Relaxed structures: I41/a CaWO4(001) on P21/m HfS3(001)

2 cells of CaWO4(001) on 3 of HfS3(001), with [100] along [100]; the film is strained by +3.1% and −2.4% in the plane and +0.2% along its normal. The learned potential PET-MAD placed the film on the substrate, for up to three pairs of terminations. DFT then relaxed up to 6 Å on each side of the interface, with the rest of the substrate held and the rest of the film rigid, and the same atoms of each slab alone.

The interface (14 Ca, 18 Hf, 56 O, 54 S and 14 W atoms), relaxed in r2SCAN+rVV10:
156
Lattice="0 5.0957 0 -10.7726 0 0 0 0 60.48" pbc="T T F"
S -9.88 1.917 7.647
S -6.289 1.917 7.647
S -2.698 1.917 7.647
S -9.873 4.937 7.638
S -6.282 4.937 7.638
S -2.692 4.937 7.638
Hf -8.081 0.877 9.197
Hf -4.49 0.877 9.197
Hf -0.899 0.877 9.197
S -8.081 3.425 10.097
S -4.49 3.425 10.097
S -0.899 3.425 10.097
S -9.876 0.874 11.045
S -6.285 0.874 11.045
S -2.694 0.874 11.045
Hf -9.875 3.424 11.942
Hf -6.284 3.424 11.942
Hf -2.693 3.424 11.942
S -8.079 2.38 13.487
S -4.489 2.38 13.487
S -0.898 2.38 13.487
S -8.079 4.452 13.503
S -4.489 4.452 13.503
S -0.898 4.452 13.503
S -9.875 1.025 16.545
S -6.284 1.025 16.545
S -2.693 1.025 16.545
S -9.875 3.098 16.561
S -6.284 3.098 16.561
S -2.693 3.098 16.561
Hf -8.079 2.054 18.106
Hf -4.489 2.054 18.106
Hf -0.898 2.054 18.106
S -8.079 4.603 19.007
S -4.489 4.603 19.007
S -0.898 4.603 19.007
S -9.875 2.053 19.959
S -6.284 2.053 19.959
S -2.693 2.053 19.959
Hf -9.875 4.602 20.861
Hf -6.284 4.602 20.861
Hf -2.693 4.602 20.861
S -8.079 0.535 22.421
S -4.489 0.535 22.421
S -0.898 0.535 22.421
S -8.079 3.558 22.406
S -4.489 3.558 22.406
S -0.898 3.558 22.406
S -9.875 2.203 25.464
S -6.284 2.203 25.464
S -2.693 2.203 25.464
S -9.875 4.276 25.479
S -6.284 4.276 25.479
S -2.693 4.276 25.479
Hf -8.079 3.232 27.025
Hf -4.489 3.232 27.025
Hf -0.898 3.232 27.025
S -8.086 0.686 27.912
S -4.474 0.685 27.926
S -0.903 0.69 27.94
S -9.876 3.231 28.879
S -6.283 3.226 28.869
S -2.692 3.229 28.888
Hf -9.864 0.688 29.781
Hf -6.287 0.676 29.76
Hf -2.698 0.685 29.801
S -8.061 1.689 31.349
S -8.078 4.706 31.26
S -4.498 4.702 31.286
S -0.89 4.694 31.29
S -4.513 1.686 31.37
S -0.882 1.676 31.439
O -2.481 0.385 34.048
O -9.591 3.249 34.046
O -7.765 0.347 34.127
O -4.25 3.24 34.107
Ca -6.012 1.8 35.044
Ca -0.641 1.81 34.979
W -8.712 4.336 35.114
W -3.333 4.36 35.103
O -10.027 0.213 35.932
O -2.002 3.416 35.925
O -4.63 0.209 35.984
O -7.424 3.368 35.988
O -7.46 0.872 36.809
O -2.072 0.897 36.78
O -9.964 2.724 36.774
O -4.573 2.717 36.806
W -8.711 1.811 37.705
W -3.324 1.795 37.719
Ca -6.019 4.346 37.775
Ca -0.632 4.353 37.754
O -9.546 0.61 38.724
O -4.151 0.596 38.748
O -7.887 3.004 38.742
O -2.491 3.004 38.731
O -6.847 0.551 39.584
O -1.46 0.551 39.584
O -10.577 3.057 39.588
O -5.191 3.057 39.588
W -6.019 1.802 40.567
W -0.633 1.802 40.567
Ca -8.713 4.348 40.586
Ca -3.326 4.348 40.586
O -10.139 1.032 41.562
O -4.753 1.032 41.562
O -7.288 2.562 41.566
O -1.902 2.562 41.566
O -7.286 0.012 42.42
O -1.9 0.012 42.42
O -10.138 3.582 42.423
O -4.752 3.582 42.423
Ca -8.712 1.801 43.399
Ca -3.325 1.801 43.399
W -6.018 4.35 43.42
W -0.631 4.35 43.42
O -10.575 0.506 44.401
O -5.189 0.506 44.401
O -6.847 3.099 44.402
O -1.461 3.099 44.402
O -7.884 0.509 45.228
O -2.498 0.509 45.228
O -9.54 3.099 45.223
O -4.154 3.099 45.223
Ca -6.02 1.801 46.226
Ca -0.633 1.801 46.226
W -8.712 4.35 46.206
W -3.326 4.35 46.206
O -9.981 0.014 47.206
O -4.595 0.014 47.206
O -7.446 3.58 47.202
O -2.06 3.58 47.202
O -7.425 1.011 48.086
O -2.038 1.011 48.086
O -10.002 2.583 48.086
O -4.616 2.583 48.086
W -8.711 1.801 49.042
W -3.325 1.801 49.042
Ca -6.018 4.348 49.088
Ca -0.632 4.348 49.088
O -9.553 0.556 50.012
O -4.166 0.556 50.012
O -7.87 3.049 50.008
O -2.484 3.049 50.008
O -6.921 0.528 50.939
O -1.535 0.528 50.939
O -10.502 3.079 50.944
O -5.116 3.079 50.944
Ca -8.712 4.348 51.803
Ca -3.326 4.348 51.803
W -6.019 1.801 51.86
W -0.632 1.801 51.86
O -10.222 0.923 52.831
O -4.836 0.923 52.831
O -7.205 2.68 52.828
O -1.818 2.68 52.828

The strained slab of I41/a CaWO4(001) alone (14 Ca, 56 O and 14 W atoms), relaxed in r2SCAN+rVV10:
84
Lattice="0 5.0957 0 -10.7726 0 0 0 0 32" pbc="T T F"
O -7.805 0.371 6.615
O -2.418 0.37 6.615
O -9.615 3.238 6.616
O -4.229 3.238 6.616
Ca -6.013 1.801 7.605
Ca -0.627 1.801 7.605
W -8.707 4.35 7.632
W -3.321 4.35 7.632
O -10.003 0.199 8.511
O -4.617 0.199 8.51
O -7.408 3.405 8.503
O -2.022 3.404 8.504
O -7.444 0.898 9.362
O -2.058 0.898 9.362
O -9.969 2.704 9.363
O -4.583 2.704 9.363
W -8.708 1.798 10.281
W -3.322 1.798 10.281
Ca -6.015 4.347 10.332
Ca -0.628 4.347 10.332
O -9.534 0.593 11.303
O -4.148 0.593 11.303
O -7.882 3.004 11.302
O -2.496 3.004 11.302
O -6.843 0.546 12.158
O -1.456 0.546 12.158
O -10.574 3.052 12.162
O -5.187 3.052 12.162
W -6.015 1.797 13.141
W -0.629 1.797 13.141
Ca -8.709 4.344 13.16
Ca -3.323 4.344 13.16
O -10.136 1.027 14.136
O -4.749 1.027 14.136
O -7.284 2.557 14.14
O -1.898 2.557 14.14
O -7.282 0.007 14.994
O -1.896 0.007 14.994
O -10.134 3.577 14.998
O -4.748 3.577 14.998
Ca -8.708 1.796 15.973
Ca -3.321 1.796 15.973
W -6.014 4.345 15.994
W -0.627 4.345 15.994
O -10.571 0.501 16.976
O -5.185 0.501 16.976
O -6.844 3.095 16.976
O -1.457 3.095 16.976
O -7.881 0.504 17.802
O -2.494 0.504 17.802
O -9.536 3.094 17.797
O -4.15 3.094 17.797
Ca -6.016 1.796 18.8
Ca -0.629 1.796 18.8
W -8.708 4.345 18.78
W -3.322 4.345 18.78
O -9.978 0.009 19.78
O -4.591 0.009 19.78
O -7.442 3.575 19.776
O -2.056 3.575 19.776
O -7.421 1.006 20.66
O -2.034 1.006 20.66
O -9.999 2.578 20.66
O -4.612 2.578 20.66
W -8.707 1.796 21.616
W -3.321 1.796 21.616
Ca -6.014 4.343 21.662
Ca -0.628 4.343 21.662
O -9.549 0.551 22.586
O -4.162 0.551 22.586
O -7.866 3.044 22.582
O -2.48 3.044 22.582
O -6.917 0.523 23.513
O -1.531 0.523 23.513
O -10.498 3.074 23.518
O -5.112 3.074 23.518
W -6.015 1.796 24.434
W -0.629 1.796 24.434
Ca -8.709 4.343 24.378
Ca -3.322 4.343 24.378
O -10.218 0.918 25.405
O -4.832 0.918 25.405
O -7.201 2.675 25.402
O -1.814 2.675 25.402
